Relaxed structures: P-421c Pd4Se(001) on I4/mmm MoSi2(001)

2 cells of Pd4Se(001) on 5 of MoSi2(001), with [110] along [120]; the film is strained by −3.8% and −3.8% in the plane and +6.3% along its normal. The learned potential PET-MAD placed the film on the substrate, for up to three pairs of terminations. DFT then relaxed up to 6 Å on each side of the interface, with the rest of the substrate held and the rest of the film rigid, and the same atoms of each slab alone.

The interface (15 Mo, 40 Pd, 10 Se and 30 Si atoms), relaxed in r2SCAN+rVV10:
95
Lattice="3.1979 6.3958 0 -6.3958 3.1979 0 0 0 40.32" pbc="T T F"
Si -1.597 1.596 7.328
Si -4.794 4.794 7.328
Si -1.597 4.794 7.328
Si 1.601 4.794 7.328
Si -1.596 7.992 7.328
Mo -3.198 3.196 8.568
Mo 0 3.196 8.568
Mo -3.198 6.394 8.568
Mo 0 6.394 8.568
Mo 3.198 6.394 8.568
Si -1.599 1.598 9.824
Si -4.796 4.795 9.824
Si -1.599 4.795 9.824
Si 1.599 4.795 9.824
Si -1.598 7.993 9.824
Si 0 0 11.128
Si -3.198 3.198 11.128
Si 0 3.198 11.128
Si -3.198 6.396 11.128
Si 0 6.396 11.128
Mo -1.599 1.599 12.399
Mo -4.797 4.797 12.399
Mo -1.599 4.797 12.399
Mo 1.599 4.797 12.399
Mo -1.599 7.995 12.399
Si 0 0 13.711
Si -3.205 3.181 13.7
Si 0.006 3.191 13.68
Si -3.204 6.403 13.68
Si 0.007 6.412 13.7
Si -1.599 4.797 14.944
Si -4.842 4.795 15.043
Si 1.644 4.798 15.043
Si -1.587 1.611 15.059
Si -1.612 7.982 15.059
Mo 0.014 3.24 16.249
Mo -3.211 6.353 16.249
Mo 0 0 16.348
Mo -3.232 3.216 16.282
Mo 0.034 6.377 16.282
Si -1.598 4.797 17.328
Si -1.628 1.938 17.629
Si -1.57 7.654 17.628
Si 1.868 4.591 17.706
Si -5.068 5.004 17.71
Pd -4.91 3.033 18.982
Pd -0.088 4.457 18.981
Pd -3.108 5.131 18.98
Pd 1.712 6.558 18.982
Pd -2.19 2.643 19.883
Pd -1.006 6.947 19.882
Pd 0.559 2.149 20.07
Pd -3.755 7.44 20.065
Se -1.596 4.795 21.095
Se -3.195 9.589 21.128
Pd -4.187 2.594 21.884
Pd 0.995 6.995 21.881
Pd 0.603 4.241 21.963
Pd -3.793 5.349 21.963
Pd 0.176 1.465 23.144
Pd -1.819 3.343 23.109
Pd -1.37 6.245 23.108
Pd -3.366 8.122 23.145
Se 0.002 7.993 24.038
Se -4.795 6.393 24.051
Pd -4.927 2.991 24.982
Pd -0.131 4.59 24.982
Pd -3.06 5.001 24.978
Pd 1.737 6.6 24.978
Pd 0.558 2.15 26.129
Pd -2.152 2.638 26.127
Pd -1.041 6.947 26.129
Pd -3.751 7.435 26.127
Se -1.599 4.793 27.063
Se -3.198 9.589 27.063
Pd -4.239 2.638 27.994
Pd 0.558 4.237 27.994
Pd -3.754 5.347 27.992
Pd 1.043 6.946 27.992
Pd 0.206 1.438 29.125
Pd -1.804 3.35 29.126
Pd -1.392 6.235 29.125
Pd -3.404 8.147 29.126
Se -4.791 6.388 30.044
Se 0.006 7.987 30.044
Pd -4.909 2.964 31.066
Pd -0.112 4.563 31.066
Pd -3.079 5.018 31.069
Pd 1.717 6.617 31.069
Pd 0.526 2.125 32.035
Pd -2.125 2.656 32.043
Pd -1.073 6.922 32.035
Pd -3.724 7.453 32.043
Se -1.594 4.788 33.048
Se -3.193 9.585 33.048

The strained slab of P-421c Pd4Se(001) alone (40 Pd and 10 Se atoms), relaxed in r2SCAN+rVV10:
50
Lattice="3.1979 6.3958 0 -6.3958 3.1979 0 0 0 26.88" pbc="T T F"
Pd -4.834 2.913 6.431
Pd -0.037 4.512 6.431
Pd -3.14 5.045 6.431
Pd 1.657 6.644 6.431
Pd 0.636 2.137 7.43
Pd -2.214 2.624 7.43
Pd -0.963 6.933 7.43
Pd -3.813 7.421 7.43
Se -1.589 4.779 8.238
Se -3.188 9.576 8.238
Pd -4.238 2.623 9.301
Pd 0.559 4.222 9.301
Pd -3.736 5.338 9.303
Pd 1.061 6.937 9.303
Pd 0.224 1.424 10.419
Pd -1.802 3.339 10.421
Pd -1.375 6.221 10.419
Pd -3.401 8.136 10.421
Se -4.789 6.38 11.351
Se 0.007 7.979 11.351
Pd -4.921 2.978 12.305
Pd -0.125 4.577 12.305
Pd -3.054 4.988 12.301
Pd 1.743 6.587 12.301
Pd 0.564 2.137 13.452
Pd -2.147 2.625 13.45
Pd -1.035 6.934 13.452
Pd -3.745 7.422 13.45
Se -1.593 4.78 14.386
Se -3.192 9.577 14.386
Pd -4.233 2.626 15.317
Pd 0.564 4.224 15.317
Pd -3.748 5.334 15.315
Pd 1.049 6.933 15.315
Pd 0.212 1.425 16.448
Pd -1.799 3.337 16.449
Pd -1.387 6.222 16.448
Pd -3.398 8.134 16.449
Se -4.785 6.375 17.367
Se 0.012 7.974 17.367
Pd -4.903 2.951 18.389
Pd -0.106 4.551 18.389
Pd -3.074 5.005 18.392
Pd 1.723 6.604 18.392
Pd 0.532 2.113 19.358
Pd -2.119 2.643 19.366
Pd -1.067 6.91 19.358
Pd -3.718 7.44 19.366
Se -1.589 4.776 20.371
Se -3.187 9.572 20.371

The interface (15 Mo, 40 Pd, 10 Se and 30 Si atoms), relaxed in r2SCAN+rVV10:
95
Lattice="3.1979 6.3958 0 -6.3958 3.1979 0 0 0 40.32" pbc="T T F"
Si -1.597 1.596 7.34
Si -4.794 4.794 7.34
Si -1.597 4.794 7.34
Si 1.601 4.794 7.34
Si -1.596 7.992 7.34
Mo -3.198 3.196 8.58
Mo 0 3.196 8.58
Mo -3.198 6.394 8.58
Mo 0 6.394 8.58
Mo 3.198 6.394 8.58
Si -1.599 1.598 9.836
Si -4.796 4.795 9.836
Si -1.599 4.795 9.836
Si 1.599 4.795 9.836
Si -1.598 7.993 9.836
Si 0 0 11.139
Si -3.198 3.198 11.139
Si 0 3.198 11.139
Si -3.198 6.396 11.139
Si 0 6.396 11.139
Mo -1.599 1.599 12.411
Mo -4.797 4.797 12.411
Mo -1.599 4.797 12.411
Mo 1.599 4.797 12.411
Mo -1.599 7.995 12.411
Si -6.393 3.2 13.696
Si -3.201 3.195 13.696
Si 0.002 3.197 13.707
Si -3.198 6.396 13.703
Si -0.002 6.396 13.707
Si -1.598 1.599 15.01
Si -4.77 4.798 15.026
Si -1.597 4.795 15.004
Si 1.597 4.799 15.003
Si -1.625 7.994 15.027
Mo -0.002 0.018 16.302
Mo -3.195 3.18 16.302
Mo 0.03 3.174 16.319
Mo -3.197 6.396 16.276
Mo -0.029 6.419 16.319
Si -1.599 1.598 17.495
Si -1.595 4.709 17.454
Si 1.597 4.884 17.453
Si -4.688 4.696 17.576
Si -1.709 8.095 17.578
Pd -0.033 1.267 19.131
Pd -3.165 1.928 19.13
Pd -1.784 6.276 19.084
Pd -4.61 6.512 19.081
Se -2.373 4.046 20.12
Se 2.358 5.547 20.117
Pd -0.224 3.428 21.04
Pd 0.217 6.167 21.049
Pd -1.889 8.247 21.148
Pd -4.516 4.555 21.156
Pd -0.586 0.677 22.171
Pd -2.622 2.532 22.179
Pd -2.149 5.48 22.216
Pd -4.257 7.323 22.222
Se 0.777 2.387 23.191
Se -0.799 7.223 23.189
Pd -0.965 3.795 24.098
Pd -3.854 4.202 24.102
Pd 0.944 5.81 24.081
Pd -2.561 8.601 24.12
Pd -2.974 1.843 25.247
Pd -4.573 6.64 25.247
Pd -0.274 1.358 25.251
Pd -1.872 6.154 25.251
Se -2.422 3.997 26.183
Se 2.375 5.596 26.183
Pd -0.268 3.451 27.12
Pd -4.577 4.552 27.117
Pd 0.219 6.151 27.117
Pd -1.867 8.248 27.12
Pd -2.594 2.382 28.115
Pd -4.193 7.179 28.115
Pd -0.533 0.605 28.349
Pd -2.132 5.402 28.349
Se 0.69 2.543 29.391
Se -0.909 7.34 29.391
Pd -4.268 3.875 29.76
Pd 0.529 5.474 29.76
Pd -1.339 3.454 30.233
Pd -2.938 8.251 30.233
Pd -1.092 0.778 31.125
Pd -2.691 5.574 31.125
Pd -3.368 2.074 31.603
Pd 1.429 3.673 31.603
Pd -5.179 4.097 32.406
Pd -0.382 5.696 32.406
Pd -0.815 2.852 32.828
Pd -2.414 7.649 32.828
Se -2.841 4.132 33.033
Se 1.955 5.731 33.033

The strained slab of P-421c Pd4Se(001) alone (40 Pd and 10 Se atoms), relaxed in r2SCAN+rVV10:
50
Lattice="3.1979 6.3958 0 -6.3958 3.1979 0 0 0 26.88" pbc="T T F"
Se 2.463 5.25 6.532
Se -2.366 3.661 6.553
Pd -5.933 4.117 6.886
Pd -1.137 5.711 6.889
Pd -2.42 1.329 7.301
Pd -4.016 6.126 7.294
Pd -0.437 3.112 8.097
Pd -2.029 7.91 8.102
Pd 1 5.338 8.433
Pd -3.815 3.758 8.465
Pd -0.178 0.317 9.454
Pd -1.759 5.116 9.46
Pd -2.206 2.179 9.933
Pd -3.805 6.964 9.932
Se 0.704 2.366 10.289
Se -0.892 7.171 10.29
Pd -3.772 4.28 11.296
Pd 1.025 5.877 11.281
Pd -0.769 3.841 11.585
Pd -2.371 8.639 11.579
Pd -0.264 1.353 12.559
Pd -2.964 1.838 12.556
Pd -1.862 6.15 12.559
Pd -4.563 6.635 12.556
Se -2.412 3.992 13.492
Se 2.385 5.591 13.492
Pd -0.258 3.446 14.429
Pd -4.568 4.547 14.425
Pd 0.229 6.146 14.425
Pd -1.857 8.243 14.429
Pd -2.584 2.377 15.424
Pd -4.183 7.174 15.424
Pd -0.523 0.6 15.657
Pd -2.122 5.397 15.657
Se 0.7 2.538 16.7
Se -0.899 7.335 16.7
Pd -4.258 3.87 17.068
Pd 0.539 5.469 17.068
Pd -1.329 3.449 17.541
Pd -2.928 8.246 17.541
Pd -1.082 0.773 18.434
Pd -2.681 5.57 18.434
Pd -3.358 2.069 18.911
Pd 1.438 3.668 18.911
Pd -5.169 4.092 19.714
Pd -0.373 5.691 19.714
Pd -0.806 2.847 20.137
Pd -2.404 7.644 20.137
Se -2.832 4.127 20.341
Se 1.965 5.726 20.341
